Relaxed crystal structures

Sc2Ti2MoIn (P4/mmm), relaxed in PBEsol:
{"group": "P4/mmm", "cell": {"a": 3.292, "c": 10.485}, "sites": [["In", "1a", 0, 0, 0], ["Sc", "2h", 0.5, 0.5, 0.1897], ["Ti", "2g", 0, 0, 0.3707], ["Mo", "1d", 0.5, 0.5, 0.5]]}

Sc2Ti2ReIn (P4/mmm), relaxed in PBEsol:
{"group": "P4/mmm", "cell": {"a": 3.173, "c": 11.17}, "sites": [["In", "1a", 0, 0, 0], ["Sc", "2h", 0.5, 0.5, 0.189], ["Ti", "2g", 0, 0, 0.3728], ["Re", "1d", 0.5, 0.5, 0.5]]}

Sc2Nb2VIn (P4/mmm), relaxed in PBEsol:
{"group": "P4/mmm", "cell": {"a": 3.232, "c": 10.851}, "sites": [["In", "1a", 0, 0, 0], ["Sc", "2h", 0.5, 0.5, 0.1911], ["Nb", "2g", 0, 0, 0.3671], ["V", "1d", 0.5, 0.5, 0.5]]}

Sc2TiNb2In (P4/mmm), relaxed in PBEsol:
{"group": "P4/mmm", "cell": {"a": 3.478, "c": 9.846}, "sites": [["In", "1a", 0, 0, 0], ["Sc", "2h", 0.5, 0.5, 0.1895], ["Nb", "2g", 0, 0, 0.3666], ["Ti", "1d", 0.5, 0.5, 0.5]]}

Sc2Ti2WIn (P4/mmm), relaxed in PBEsol:
{"group": "P4/mmm", "cell": {"a": 3.345, "c": 10.198}, "sites": [["In", "1a", 0, 0, 0], ["Sc", "2h", 0.5, 0.5, 0.1903], ["Ti", "2g", 0, 0, 0.3695], ["W", "1d", 0.5, 0.5, 0.5]]}
